Relaxed point defects in ZnMoO4 (P-1)

Each is one defect in a periodic cell, named by the atoms that it adds and removes. Nearby atoms may have rearranged, and its site needn't be the most stable one. Unless it was free, the lattice is the bulk crystal's, which may come from another functional.

Ga in place of one Zn atom (GaMo12O48Zn11, charge +1), loosely relaxed in r2SCAN:
72
Lattice="-5.1468 -8.2401 0.0002 -4.1529 1.6775 -9.1009 8.761 -8.0465 -0.0188" pbc="T T T"
O -1.839 -1.939 -8.555
O 0.035 -10.15 -8.452
O -6.939 -7.482 -8.528
O -0.003 -7.339 -8.474
O -6.965 -4.332 -8.393
O -0.042 -4.147 -8.446
Zn -4.922 -4.158 -8.277
Zn 2.041 -4.07 -8.284
O -1.084 -12.678 -7.809
O -2.888 -4.509 -7.824
Mo 0.39 -11.645 -7.656
Mo -1.447 -3.435 -7.705
O -5.087 -5.853 -6.963
O 1.851 -5.719 -6.952
O -3.215 -10.823 -6.868
Mo -6.56 -6.871 -6.928
Mo 0.387 -6.763 -6.896
O -5.025 -2.68 -6.852
O -3.057 -7.975 -6.51
O 3.871 -7.877 -6.51
Zn -3.122 -6.035 -6.494
Zn 3.807 -5.944 -6.495
O 0.774 -14.049 -6.246
O -1.04 -5.861 -6.216
O -1.1 -3.103 -5.99
O 0.723 -11.321 -5.921
O -6.217 -8.23 -5.924
O 0.729 -8.131 -5.885
Mo -3.009 -9.541 -5.698
Mo 3.937 -9.443 -5.698
O -1.466 -9.695 -4.893
O -3.269 -1.534 -4.897
Zn 0.559 -9.765 -4.691
O -3.193 -5.085 -4.705
O 3.741 -4.995 -4.686
Zn -1.257 -1.614 -4.668
Zn 0.739 -12.998 -4.465
Zn -1.098 -4.859 -4.451
O -4.298 -9.604 -4.42
O 2.659 -9.507 -4.409
O 2.744 -13.064 -4.216
O 0.935 -4.894 -4.165
Mo -4.466 -5.156 -3.412
Mo 2.484 -5.029 -3.391
O 5.697 -6.397 -3.253
O 0.554 -11.468 -3.177
O -1.291 -6.523 -3.232
O -1.248 -3.327 -3.196
O 0.51 -8.738 -2.885
O -1.285 -0.622 -2.861
Zn -4.363 -8.657 -2.638
Zn 2.604 -8.557 -2.624
O -4.387 -6.726 -2.6
O 2.538 -6.596 -2.591
O 4.489 -11.914 -2.265
O 4.546 -8.78 -2.157
Mo -0.933 -7.877 -2.218
Mo 6.028 -7.76 -2.231
O 2.692 -3.707 -2.218
O -2.408 -8.967 -2.124
Mo 0.856 -11.117 -1.458
Mo -0.9 -2.992 -1.473
O 2.314 -10.075 -1.293
O 0.627 -1.977 -1.3
Ga -2.589 -10.514 -0.854
Zn 4.374 -10.447 -0.83
O 1.24 -12.599 -0.669
O -0.62 -10.434 -0.714
O 6.463 -10.336 -0.722
O -0.532 -7.283 -0.659
O 6.408 -7.166 -0.66
O -0.544 -4.488 -0.692

Ga in place of one Zn atom (GaMo12O48Zn11, charge -1), loosely relaxed in r2SCAN:
72
Lattice="-5.1468 -8.2401 0.0002 -4.1529 1.6775 -9.1009 8.761 -8.0465 -0.0188" pbc="T T T"
O -0.026 -7.3 -8.469
O 0.135 -10.033 -8.421
O -6.972 -7.471 -8.446
O -6.985 -4.303 -8.449
O 0.004 -4.184 -8.399
O -1.791 -2.006 -8.396
Zn -4.928 -4.201 -8.262
Zn 2.046 -4.035 -8.239
Ga 3.956 -6.576 -8.052
O -1.081 -12.497 -7.939
O -2.876 -4.545 -7.81
Mo 0.411 -11.577 -7.673
Mo -1.412 -3.504 -7.621
O 1.932 -5.8 -7.081
O -5.064 -5.851 -6.952
Mo -6.544 -6.881 -6.87
Mo 0.42 -6.73 -6.903
O -3.242 -10.807 -6.813
O -5.034 -2.823 -6.765
O -3.07 -7.969 -6.452
O 3.904 -8.045 -6.462
Zn -3.12 -6.033 -6.475
O 0.805 -14.028 -6.292
O -1.029 -5.827 -6.234
O 0.718 -11.303 -5.913
O 0.743 -8.112 -5.893
O -1.072 -3.149 -5.899
O -6.22 -8.244 -5.829
Mo 3.944 -9.568 -5.626
Mo -3.014 -9.536 -5.64
O -1.457 -9.679 -4.869
O -3.263 -1.655 -4.809
Zn 0.568 -9.753 -4.69
O -3.216 -5.092 -4.684
Zn 0.625 -12.976 -4.555
O 3.754 -4.801 -4.556
Zn -1.256 -1.625 -4.641
O -4.284 -9.608 -4.353
O 2.636 -9.566 -4.359
Zn -1.069 -4.852 -4.441
O 0.927 -4.925 -4.306
O 2.706 -13.046 -4.227
Mo -4.511 -5.14 -3.416
Mo 2.448 -5.025 -3.417
O 5.689 -6.401 -3.328
O 0.58 -11.468 -3.171
O -1.276 -6.476 -3.214
O -1.265 -3.336 -3.166
O 0.487 -8.737 -2.901
O -1.301 -0.593 -2.87
Zn -4.383 -8.64 -2.568
Zn 2.58 -8.535 -2.628
O -4.457 -6.703 -2.591
O 2.547 -6.62 -2.629
O 4.452 -11.897 -2.268
Mo 6.006 -7.734 -2.274
O 4.542 -8.769 -2.173
Mo -0.94 -7.853 -2.211
O 2.524 -3.768 -2.184
O -2.434 -8.849 -2.141
Mo 0.879 -11.089 -1.461
Mo -0.929 -2.994 -1.443
O 2.339 -10.034 -1.289
O 0.523 -1.943 -1.28
Zn -2.591 -10.553 -0.797
Zn 4.358 -10.402 -0.833
O -0.548 -10.363 -0.733
O 6.441 -10.286 -0.701
O 6.399 -7.105 -0.711
O 1.231 -12.564 -0.625
O -0.514 -7.277 -0.643
O -0.568 -4.475 -0.619

Ga in place of one Zn atom (GaMo12O48Zn11, atomic moments summing to 0.9 μB), relaxed in r2SCAN:
72
Lattice="-5.1468 -8.2401 0.0002 -4.1529 1.6775 -9.1009 8.761 -8.0465 -0.0188" pbc="T T T"
O 0.051 -10.158 -8.481
O -6.981 -7.455 -8.534
O -0.013 -7.333 -8.488
O -1.784 -1.931 -8.541
O -6.962 -4.352 -8.395
O -0.023 -4.18 -8.431
Zn -4.915 -4.155 -8.298
Zn 2.043 -4.063 -8.293
O -1.084 -12.677 -7.816
O -2.884 -4.496 -7.824
Mo 0.396 -11.649 -7.668
Mo -1.426 -3.443 -7.695
O -5.077 -5.86 -6.976
O 1.863 -5.732 -6.96
Mo -6.563 -6.867 -6.934
Mo 0.393 -6.769 -6.909
O -3.2 -10.845 -6.837
O -5.026 -2.696 -6.837
O -3.047 -7.983 -6.556
O 3.889 -7.884 -6.535
Zn -3.116 -6.041 -6.523
Zn 3.817 -5.949 -6.505
O 0.772 -14.042 -6.235
O -1.035 -5.877 -6.219
O -1.083 -3.124 -5.973
O 0.724 -11.305 -5.939
O -6.23 -8.245 -5.937
O 0.74 -8.146 -5.911
Mo -3.002 -9.531 -5.703
Mo 3.947 -9.443 -5.704
O -1.464 -9.669 -4.891
O -3.262 -1.541 -4.897
Zn 0.563 -9.771 -4.679
O -3.188 -5.112 -4.72
O 3.757 -5.018 -4.69
Zn -1.248 -1.619 -4.672
Zn 0.743 -12.998 -4.461
O -4.289 -9.573 -4.426
O 2.677 -9.489 -4.416
Zn -1.086 -4.878 -4.443
O 2.755 -13.055 -4.244
O 0.949 -4.908 -4.189
Mo -4.461 -5.161 -3.431
Mo 2.494 -5.036 -3.401
O 0.555 -11.449 -3.22
O -1.27 -6.515 -3.23
O 5.732 -6.4 -3.244
O -1.238 -3.322 -3.225
O 0.533 -8.731 -2.908
O -1.272 -0.631 -2.862
Zn -4.351 -8.654 -2.623
Zn 2.594 -8.547 -2.613
O -4.411 -6.719 -2.593
O 2.547 -6.586 -2.562
O 4.511 -11.903 -2.305
O 2.7 -3.691 -2.261
O 4.545 -8.764 -2.171
Mo -0.914 -7.877 -2.204
Mo 6.042 -7.769 -2.224
O -2.418 -8.942 -2.112
Mo 0.851 -11.104 -1.48
Mo -0.92 -2.968 -1.49
O 2.344 -10.094 -1.315
O 0.624 -1.982 -1.3
Ga -2.581 -10.504 -0.853
Zn 4.372 -10.448 -0.846
O 1.183 -12.602 -0.664
O -0.614 -10.368 -0.737
O 6.439 -10.29 -0.742
O -0.589 -4.467 -0.679
O -0.494 -7.286 -0.637
O 6.428 -7.182 -0.65

Ga in place of one Zn atom (GaMo12O48Zn11, charge +1), loosely relaxed in HSE06:
72
Lattice="-5.1468 -8.2401 0.0002 -4.1529 1.6775 -9.1009 8.761 -8.0465 -0.0188" pbc="T T T"
O -1.827 -1.954 -8.566
O -6.933 -7.496 -8.519
O -0.002 -7.347 -8.454
O 0.042 -10.173 -8.445
O -6.985 -4.324 -8.381
O -0.061 -4.139 -8.431
Zn -4.929 -4.15 -8.276
Zn 2.04 -4.065 -8.279
O -1.076 -12.677 -7.807
O -2.881 -4.502 -7.827
Mo 0.383 -11.649 -7.654
Mo -1.455 -3.43 -7.711
O -5.102 -5.871 -6.973
O 1.836 -5.736 -6.955
O -3.216 -10.81 -6.853
Mo -6.561 -6.88 -6.942
Mo 0.386 -6.77 -6.897
O -5.027 -2.666 -6.839
O -3.064 -7.99 -6.506
O 3.866 -7.895 -6.506
Zn -3.124 -6.038 -6.496
Zn 3.803 -5.951 -6.492
O 0.787 -14.064 -6.258
O -1.029 -5.871 -6.223
O -1.117 -3.103 -6.011
O 0.709 -11.328 -5.933
O -6.228 -8.216 -5.935
O 0.721 -8.117 -5.891
Mo -3.012 -9.539 -5.7
Mo 3.933 -9.442 -5.699
O -1.484 -9.689 -4.907
O -3.288 -1.527 -4.91
Zn 0.554 -9.764 -4.693
O -3.196 -5.097 -4.69
O 3.736 -5.006 -4.667
Zn -1.264 -1.61 -4.67
Zn 0.749 -13.004 -4.465
O -4.294 -9.589 -4.434
O 2.666 -9.493 -4.42
Zn -1.09 -4.865 -4.448
O 2.766 -13.073 -4.203
O 0.956 -4.898 -4.147
Mo -4.461 -5.156 -3.409
Mo 2.49 -5.025 -3.383
O 0.569 -11.467 -3.163
O -1.283 -6.541 -3.223
O 5.709 -6.415 -3.247
O -1.229 -3.322 -3.185
O 0.498 -8.728 -2.878
O -1.296 -0.61 -2.854
Zn -4.363 -8.65 -2.637
Zn 2.606 -8.548 -2.62
O -4.383 -6.708 -2.603
O 2.544 -6.574 -2.59
O 4.494 -11.928 -2.276
Mo -0.935 -7.878 -2.214
Mo 6.029 -7.755 -2.226
O 2.691 -3.712 -2.225
O -2.398 -8.958 -2.116
O 4.561 -8.765 -2.149
Mo 0.858 -11.113 -1.461
Mo -0.89 -2.987 -1.476
O 2.302 -10.077 -1.29
O 0.631 -1.984 -1.301
Ga -2.584 -10.519 -0.856
Zn 4.377 -10.454 -0.829
O 1.226 -12.575 -0.671
O -0.613 -10.445 -0.731
O 6.485 -10.343 -0.736
O -0.538 -7.275 -0.677
O 6.406 -7.157 -0.677
O -0.554 -4.467 -0.699

Ga in place of one Zn atom (GaMo12O48Zn11, atomic moments summing to 0.9 μB), loosely relaxed in HSE06:
72
Lattice="-5.1468 -8.2401 0.0002 -4.1529 1.6775 -9.1009 8.761 -8.0465 -0.0188" pbc="T T T"
O -1.794 -1.97 -8.595
O 0.049 -10.201 -8.529
O -6.987 -7.504 -8.47
O 0.019 -7.361 -8.455
O -6.976 -4.361 -8.399
O -0.065 -4.189 -8.42
Zn -4.932 -4.157 -8.258
Zn 2.045 -4.029 -8.294
O -1.078 -12.688 -7.819
O -2.88 -4.511 -7.817
Mo 0.386 -11.658 -7.699
Mo -1.447 -3.445 -7.721
O -5.105 -5.883 -6.953
O 1.843 -5.748 -6.96
Mo -6.58 -6.869 -6.909
Mo 0.402 -6.791 -6.893
O -5.026 -2.664 -6.846
O -3.2 -10.885 -6.737
O -3.105 -8.032 -6.573
O 3.913 -7.883 -6.529
Zn -3.11 -6.082 -6.535
Zn 3.808 -5.939 -6.491
O 0.788 -14.025 -6.221
O -1.027 -5.923 -6.2
O 0.713 -11.273 -6.012
O -1.1 -3.099 -6.035
O -6.255 -8.204 -5.896
O 0.752 -8.152 -5.91
Mo -3.022 -9.538 -5.678
Mo 3.954 -9.431 -5.712
O -1.492 -9.614 -4.887
O -3.269 -1.548 -4.923
O -3.172 -5.167 -4.714
O 3.717 -5.013 -4.672
Zn -1.253 -1.643 -4.663
Zn 0.548 -9.791 -4.645
Zn 0.751 -12.951 -4.433
O -4.309 -9.573 -4.419
O 2.706 -9.449 -4.438
Zn -1.102 -4.971 -4.39
O 2.79 -12.98 -4.231
O 0.933 -5.02 -4.142
Mo -4.447 -5.157 -3.439
Mo 2.479 -5.053 -3.384
O 0.539 -11.365 -3.289
O 5.764 -6.385 -3.263
O -1.204 -3.35 -3.207
O -1.321 -6.57 -3.102
O 0.519 -8.641 -2.894
O -1.291 -0.633 -2.847
Zn -4.393 -8.635 -2.617
Zn 2.601 -8.547 -2.593
O -4.474 -6.69 -2.598
O 2.612 -6.569 -2.539
O 4.596 -11.933 -2.327
O 2.629 -3.705 -2.269
O 4.596 -8.719 -2.173
Mo 6.058 -7.728 -2.234
O -2.487 -8.907 -2.099
Mo -0.936 -7.931 -2.127
Mo 0.828 -11.064 -1.5
Mo -0.899 -3.005 -1.487
O 2.401 -10.103 -1.386
O 0.606 -2.002 -1.276
Ga -2.578 -10.5 -0.867
Zn 4.337 -10.458 -0.872
O -0.694 -10.228 -0.861
O 6.47 -10.359 -0.758
O 6.43 -7.135 -0.679
O -0.572 -4.483 -0.698
O -0.521 -7.298 -0.605
O 1.116 -12.463 -0.495

Ga in place of one Zn atom (GaMo12O48Zn11, charge -1), loosely relaxed in HSE06:
72
Lattice="-5.1468 -8.2401 0.0002 -4.1529 1.6775 -9.1009 8.761 -8.0465 -0.0188" pbc="T T T"
O -1.899 -1.989 -8.681
Zn -3.098 -12.067 -8.494
O 0.075 -10.132 -8.485
O -0.043 -4.149 -8.492
O -6.986 -7.532 -8.372
O 0.005 -7.255 -8.435
O -6.976 -4.323 -8.431
Zn -4.919 -4.191 -8.278
O -1.093 -12.595 -7.877
Mo -1.43 -3.412 -7.772
Mo 0.401 -11.619 -7.706
O -2.854 -4.494 -7.722
O 1.851 -5.649 -7.002
O -3.231 -10.797 -6.878
Mo 0.422 -6.693 -6.877
O -5.122 -5.852 -6.881
O -5.007 -2.63 -6.927
Mo -6.595 -6.843 -6.837
O -3.117 -7.968 -6.574
O 3.976 -7.834 -6.568
Zn 3.783 -5.879 -6.55
Zn -3.095 -6.023 -6.449
O 0.752 -13.947 -6.258
O -1.004 -2.934 -6.17
O -1.006 -5.887 -6.108
O 0.739 -11.251 -6.011
O 0.842 -8.072 -5.94
Mo 4.012 -9.407 -5.785
O -6.294 -8.128 -5.754
Mo -3.031 -9.51 -5.745
O -1.484 -9.657 -5.01
O -3.218 -1.579 -4.992
Zn 0.555 -9.72 -4.734
O 3.728 -4.989 -4.702
O -3.184 -5.284 -4.561
Zn -1.213 -1.713 -4.637
O 2.793 -9.447 -4.499
Zn 0.719 -12.924 -4.445
O -4.283 -9.577 -4.448
O 2.762 -12.93 -4.257
O 0.946 -5.092 -4.165
Zn -1.096 -5.409 -4.066
O 5.828 -6.454 -3.398
Mo -4.531 -5.162 -3.374
Mo 2.489 -5.056 -3.406
O 0.489 -11.382 -3.285
O -1.223 -3.473 -3.249
O -1.205 -6.947 -2.974
O 0.668 -8.901 -2.935
O -1.264 -0.712 -2.831
Zn 2.654 -8.513 -2.663
Zn -4.338 -8.604 -2.643
O -4.681 -6.679 -2.514
O 2.68 -6.556 -2.535
O 4.503 -11.921 -2.277
Mo 6.107 -7.729 -2.285
O 2.561 -3.697 -2.313
O 4.64 -8.705 -2.209
O -2.574 -8.968 -1.997
Mo -0.773 -8.304 -1.812
Mo 0.801 -10.73 -1.622
Mo -0.977 -3.062 -1.524
O 2.425 -9.952 -1.269
O 0.489 -2.052 -1.253
Ga -2.738 -10.506 -0.873
O -0.833 -10.209 -0.871
Zn 4.32 -10.396 -0.828
O 6.402 -10.389 -0.792
O 6.446 -7.038 -0.755
O 1.08 -12.236 -0.716
O -0.646 -4.536 -0.732
O -0.329 -7.389 -0.438
